Relaxed surfaces of SrS2La2Bi6Y5Ni (R3m)

Miller indices refer to the conventional cell with roughly a = 4.5 Å, c = 86.2 Å. A slab's termination, or an adsorbate's site, needn't be the most stable one. Unless it was free, the lattice is the bulk crystal's, which may come from another functional.

A (1 0 -1 16) slab (18 Bi, 6 La, 3 Ni, 6 S, 3 Sr and 15 Y atoms), relaxed in RPBE with the first 19 atoms held:
51
Lattice="4.5228 0 0 0 36.0013 0 0 0 23.7986" pbc="T T F"
Ni 0 33.466 6.988
Bi 0 13.488 7.914
Bi 0 4.468 7.984
Bi 0 8.973 7.959
Bi 0 31.019 7.979
Bi 0 35.869 8.047
Bi 0 26.652 8.051
Y 2.261 11.219 8.241
La 2.261 15.867 8.158
S 0 18.017 8.211
Y 2.261 2.244 8.266
Y 2.261 6.731 8.254
Sr 2.261 20.181 8.347
S 0 22.322 8.34
Y 2.261 28.86 8.377
Y 2.261 33.321 8.386
La 2.261 24.389 8.536
Ni 2.261 35.875 9.76
La 0 18.095 11.207
Y 0 4.458 11.302
Bi 2.261 6.711 11.306
Y 0 8.975 11.301
Bi 2.261 11.22 11.294
Y 0 13.469 11.287
Bi 2.261 15.707 11.293
S 2.261 20.191 11.331
Bi 2.261 2.099 11.41
Sr 0 22.348 11.377
S 2.261 24.505 11.416
Bi 2.261 29.019 11.426
Y 0 31.241 11.406
La 0 26.622 11.468
Bi 2.261 33.496 11.45
Y 0 35.735 11.492
Ni 0 2.145 12.975
La 2.261 20.262 14.233
Y 2.261 6.713 14.347
Y 2.261 11.215 14.353
Y 2.261 15.693 14.354
S 0 22.35 14.405
Sr 2.261 24.536 14.366
S 0 26.711 14.494
Y 2.261 33.558 14.506
Y 2.261 2.134 14.649
Bi 0 13.463 14.638
La 2.261 28.857 14.555
Bi 0 4.426 14.66
Bi 0 8.95 14.653
Bi 0 17.958 14.69
Bi 0 31.272 14.807
Bi 0 35.86 14.828

A (1 0 -1 16) slab (18 Bi, 6 La, 3 Ni, 6 S, 3 Sr and 15 Y atoms), relaxed in RPBE with the first 33 atoms held:
51
Lattice="4.5228 0 0 0 36.0013 0 0 0 23.7986" pbc="T T F"
Bi 0 31.283 6.465
Bi 0 35.863 6.484
Bi 0 4.419 6.647
Bi 0 8.946 6.646
Bi 0 17.962 6.608
Y 2.261 2.132 6.675
Bi 0 13.464 6.656
La 2.261 28.869 6.715
S 0 26.71 6.759
Y 2.261 33.567 6.784
Y 2.261 6.708 6.947
Y 2.261 11.212 6.943
Y 2.261 15.696 6.946
S 0 22.349 6.895
Sr 2.261 24.526 6.905
La 2.261 20.264 7.083
Ni 0 2.139 8.347
La 0 26.629 9.76
Bi 2.261 29.001 9.847
Y 0 31.253 9.849
Bi 2.261 33.496 9.843
Y 0 35.714 9.82
Bi 2.261 2.1 9.918
Sr 0 22.366 9.929
S 2.261 24.517 9.858
Y 0 4.462 9.998
Bi 2.261 6.696 9.986
Y 0 8.963 9.999
Bi 2.261 11.215 10
Y 0 13.463 9.998
Bi 2.261 15.725 10.007
S 2.261 20.206 9.994
La 0 18.095 10.092
Ni 2.261 35.908 11.565
La 2.261 24.39 12.762
Sr 2.261 20.18 12.95
Y 2.261 28.863 12.922
Y 2.261 33.329 12.912
Y 2.261 2.259 13.039
Y 2.261 6.74 13.044
S 0 22.325 12.958
Y 2.261 11.224 13.058
La 2.261 15.871 13.141
S 0 18.019 13.088
Bi 0 26.655 13.246
Bi 0 4.478 13.316
Bi 0 8.979 13.34
Bi 0 31.024 13.317
Bi 0 35.877 13.261
Bi 0 13.492 13.384
Ni 0 33.468 14.312

A (1 0 -1 16) slab with H added as an adsorbate (36 Bi, 1 H, 12 La, 6 Ni, 12 S, 6 Sr and 30 Y atoms), relaxed in RPBE with the first 66 atoms held:
103
Lattice="9.0456 0 0 0 36.0013 0 0 0 23.7986" pbc="T T F"
Bi 0 31.283 6.465
Bi 4.523 31.283 6.465
Bi 0 35.863 6.484
Bi 4.523 35.863 6.484
Bi 0 4.419 6.647
Bi 4.523 4.419 6.647
Bi 0 8.946 6.646
Bi 4.523 8.946 6.646
Bi 0 17.962 6.608
Bi 4.523 17.962 6.608
Y 2.261 2.132 6.675
Y 6.784 2.132 6.675
Bi 0 13.464 6.656
Bi 4.523 13.464 6.656
La 2.261 28.869 6.715
La 6.784 28.869 6.715
S 0 26.71 6.759
S 4.523 26.71 6.759
Y 2.261 33.567 6.784
Y 6.784 33.567 6.784
Y 2.261 6.708 6.947
Y 6.784 6.708 6.947
Y 2.261 11.212 6.943
Y 6.784 11.212 6.943
Y 2.261 15.696 6.946
Y 6.784 15.696 6.946
S 0 22.349 6.895
S 4.523 22.349 6.895
Sr 2.261 24.526 6.905
Sr 6.784 24.526 6.905
La 2.261 20.264 7.083
La 6.784 20.264 7.083
Ni 0 2.139 8.347
Ni 4.523 2.139 8.347
La 0 26.629 9.76
La 4.523 26.629 9.76
Bi 2.261 29.001 9.847
Bi 6.784 29.001 9.847
Y 0 31.253 9.849
Y 4.523 31.253 9.849
Bi 2.261 33.496 9.843
Bi 6.784 33.496 9.843
Y 0 35.714 9.82
Y 4.523 35.714 9.82
Bi 2.261 2.1 9.918
Bi 6.784 2.1 9.918
Sr 0 22.366 9.929
Sr 4.523 22.366 9.929
S 2.261 24.517 9.858
S 6.784 24.517 9.858
Y 0 4.462 9.998
Y 4.523 4.462 9.998
Bi 2.261 6.696 9.986
Bi 6.784 6.696 9.986
Y 0 8.963 9.999
Y 4.523 8.963 9.999
Bi 2.261 11.215 10
Bi 6.784 11.215 10
Y 0 13.463 9.998
Y 4.523 13.463 9.998
Bi 2.261 15.725 10.007
Bi 6.784 15.725 10.007
S 2.261 20.206 9.994
S 6.784 20.206 9.994
La 0 18.095 10.092
La 4.523 18.095 10.092
Ni 2.261 35.916 11.571
Ni 6.775 35.896 11.556
La 2.267 24.399 12.767
La 6.785 24.405 12.768
Y 2.248 28.908 12.929
Y 6.811 28.876 12.924
Y 6.775 33.363 12.949
Y 2.244 2.234 13.046
Y 6.793 2.233 13.04
Y 2.265 6.728 13.045
Y 6.779 6.728 13.045
Sr 2.263 20.185 12.951
Sr 6.784 20.186 12.952
S 0.001 22.329 12.962
S 4.526 22.33 12.962
Y 2.347 33.314 12.961
Y 2.26 11.219 13.057
Y 6.785 11.219 13.057
La 2.261 15.869 13.142
La 6.784 15.87 13.142
S 0 18.021 13.087
S 4.522 18.019 13.088
Bi 4.521 26.675 13.226
Bi 9.023 31.087 13.21
Bi 9.026 35.822 13.244
Bi 4.521 4.461 13.304
Bi 9.044 4.474 13.313
Bi -0.001 8.973 13.334
Bi 4.522 8.977 13.337
Bi 0.012 26.662 13.254
Bi 4.568 31.021 13.325
Bi 4.539 35.868 13.262
Bi 0 13.491 13.383
Bi 4.523 13.49 13.382
Ni 0.276 33.477 14.43
Ni 4.549 33.473 14.417
H 1.765 33.512 15.099

A (1 0 -1 16) slab with H added as an adsorbate (36 Bi, 1 H, 12 La, 6 Ni, 12 S, 6 Sr and 30 Y atoms), relaxed in RPBE with the first 66 atoms held:
103
Lattice="9.0456 0 0 0 36.0013 0 0 0 23.7986" pbc="T T F"
Bi 0 31.283 6.465
Bi 4.523 31.283 6.465
Bi 0 35.863 6.484
Bi 4.523 35.863 6.484
Bi 0 4.419 6.647
Bi 4.523 4.419 6.647
Bi 0 8.946 6.646
Bi 4.523 8.946 6.646
Bi 0 17.962 6.608
Bi 4.523 17.962 6.608
Y 2.261 2.132 6.675
Y 6.784 2.132 6.675
Bi 0 13.464 6.656
Bi 4.523 13.464 6.656
La 2.261 28.869 6.715
La 6.784 28.869 6.715
S 0 26.71 6.759
S 4.523 26.71 6.759
Y 2.261 33.567 6.784
Y 6.784 33.567 6.784
Y 2.261 6.708 6.947
Y 6.784 6.708 6.947
Y 2.261 11.212 6.943
Y 6.784 11.212 6.943
Y 2.261 15.696 6.946
Y 6.784 15.696 6.946
S 0 22.349 6.895
S 4.523 22.349 6.895
Sr 2.261 24.526 6.905
Sr 6.784 24.526 6.905
La 2.261 20.264 7.083
La 6.784 20.264 7.083
Ni 0 2.139 8.347
Ni 4.523 2.139 8.347
La 0 26.629 9.76
La 4.523 26.629 9.76
Bi 2.261 29.001 9.847
Bi 6.784 29.001 9.847
Y 0 31.253 9.849
Y 4.523 31.253 9.849
Bi 2.261 33.496 9.843
Bi 6.784 33.496 9.843
Y 0 35.714 9.82
Y 4.523 35.714 9.82
Bi 2.261 2.1 9.918
Bi 6.784 2.1 9.918
Sr 0 22.366 9.929
Sr 4.523 22.366 9.929
S 2.261 24.517 9.858
S 6.784 24.517 9.858
Y 0 4.462 9.998
Y 4.523 4.462 9.998
Bi 2.261 6.696 9.986
Bi 6.784 6.696 9.986
Y 0 8.963 9.999
Y 4.523 8.963 9.999
Bi 2.261 11.215 10
Bi 6.784 11.215 10
Y 0 13.463 9.998
Y 4.523 13.463 9.998
Bi 2.261 15.725 10.007
Bi 6.784 15.725 10.007
S 2.261 20.206 9.994
S 6.784 20.206 9.994
La 0 18.095 10.092
La 4.523 18.095 10.092
Ni 2.261 35.923 11.554
Ni 6.784 35.859 11.586
La 2.261 24.407 12.769
La 6.784 24.413 12.768
Y 2.261 33.27 12.845
Y 2.261 28.931 12.933
Y 6.784 28.896 12.927
Y 2.261 2.229 13.047
Y 6.784 2.201 13.047
Y 2.261 6.715 13.046
Y 6.784 6.72 13.045
Sr 2.261 20.187 12.951
Sr 6.784 20.189 12.953
S -0.001 22.334 12.96
S 4.523 22.334 12.96
Y 6.784 33.384 13.049
Y 2.261 11.214 13.057
Y 6.784 11.213 13.058
La 2.261 15.865 13.141
La 6.784 15.866 13.141
S 0 18.019 13.089
S 4.523 18.019 13.089
Bi 0.007 26.684 13.233
Bi 4.515 26.684 13.233
Bi 4.528 4.453 13.308
Bi 9.04 4.453 13.308
Bi 0.001 8.966 13.335
Bi 4.522 8.966 13.335
Bi 4.565 31.089 13.285
Bi 9.003 31.089 13.285
Bi 0.011 35.815 13.264
Bi 4.512 35.815 13.264
Bi 0 13.486 13.382
Bi 4.523 13.486 13.382
Ni 0.409 33.491 14.531
Ni 4.114 33.491 14.531
H 2.261 33.522 15.027

A (1 0 -1 16) slab with H added as an adsorbate (36 Bi, 1 H, 12 La, 6 Ni, 12 S, 6 Sr and 30 Y atoms), relaxed in RPBE with the first 38 atoms held:
103
Lattice="9.0456 0 0 0 36.0013 0 0 0 23.7986" pbc="T T F"
Ni 0 33.466 6.988
Ni 4.523 33.466 6.988
Bi 0 13.488 7.914
Bi 4.523 13.488 7.914
Bi 0 4.468 7.984
Bi 4.523 4.468 7.984
Bi 0 8.973 7.959
Bi 4.523 8.973 7.959
Bi 0 31.019 7.979
Bi 4.523 31.019 7.979
Bi 0 35.869 8.047
Bi 4.523 35.869 8.047
Bi 0 26.652 8.051
Bi 4.523 26.652 8.051
Y 2.261 11.219 8.241
Y 6.784 11.219 8.241
La 2.261 15.867 8.158
La 6.784 15.867 8.158
S 0 18.017 8.211
S 4.523 18.017 8.211
Y 2.261 2.244 8.266
Y 6.784 2.244 8.266
Y 2.261 6.731 8.254
Y 6.784 6.731 8.254
Sr 2.261 20.181 8.347
Sr 6.784 20.181 8.347
S 0 22.322 8.34
S 4.523 22.322 8.34
Y 2.261 28.86 8.377
Y 6.784 28.86 8.377
Y 2.261 33.321 8.386
Y 6.784 33.321 8.386
La 2.261 24.389 8.536
La 6.784 24.389 8.536
Ni 2.261 35.875 9.76
Ni 6.784 35.875 9.76
La 0 18.095 11.207
La 4.523 18.095 11.207
Y 0 4.466 11.298
Y 4.523 4.465 11.299
Bi 2.262 6.714 11.304
Bi 6.784 6.714 11.304
Y 0 8.98 11.299
Y 4.523 8.98 11.298
Bi 2.261 11.221 11.292
Bi 6.784 11.221 11.292
Y 0 13.469 11.282
Y 4.523 13.468 11.286
Bi 2.263 15.712 11.293
Bi 6.783 15.712 11.293
S 2.244 20.198 11.349
S 6.801 20.198 11.349
S 2.42 24.499 11.336
S 6.625 24.499 11.336
Bi 2.26 2.105 11.406
Bi 6.786 2.105 11.406
Sr 4.523 22.311 11.385
Bi 2.228 29.008 11.437
Bi 6.817 29.008 11.437
Y 4.523 31.235 11.404
Y 0 31.262 11.414
Bi 2.269 33.502 11.45
Bi 6.777 33.502 11.45
Sr 0 22.478 11.472
La 4.523 26.656 11.48
Y 0 35.738 11.489
Y 4.523 35.745 11.492
La 0 26.518 11.554
H 0 24.642 12.877
Ni 0 2.151 12.97
Ni 4.523 2.154 12.972
Y 2.261 6.723 14.343
Y 6.785 6.723 14.343
Y 2.262 11.211 14.349
Y 6.783 11.211 14.349
La 2.264 20.243 14.274
La 6.782 20.243 14.274
Sr 2.1 24.551 14.294
Sr 6.945 24.551 14.294
Y 2.26 15.672 14.353
Y 6.785 15.672 14.353
S 4.523 22.317 14.386
S 0 22.193 14.546
S 4.523 26.761 14.458
Y 2.265 33.588 14.507
Y 6.78 33.588 14.507
Y 2.261 2.153 14.647
Y 6.785 2.153 14.647
Bi 4.523 8.95 14.65
Bi 0 13.449 14.633
Bi 4.523 13.451 14.639
La 2.252 28.895 14.584
La 6.794 28.895 14.584
Bi 0 4.435 14.653
Bi 4.523 4.436 14.654
Bi 0 8.951 14.652
Bi 0 17.923 14.683
Bi 4.523 17.933 14.69
S 0 26.924 14.695
Bi 0 31.325 14.794
Bi 4.523 31.308 14.804
Bi 0 35.881 14.819
Bi 4.523 35.884 14.823
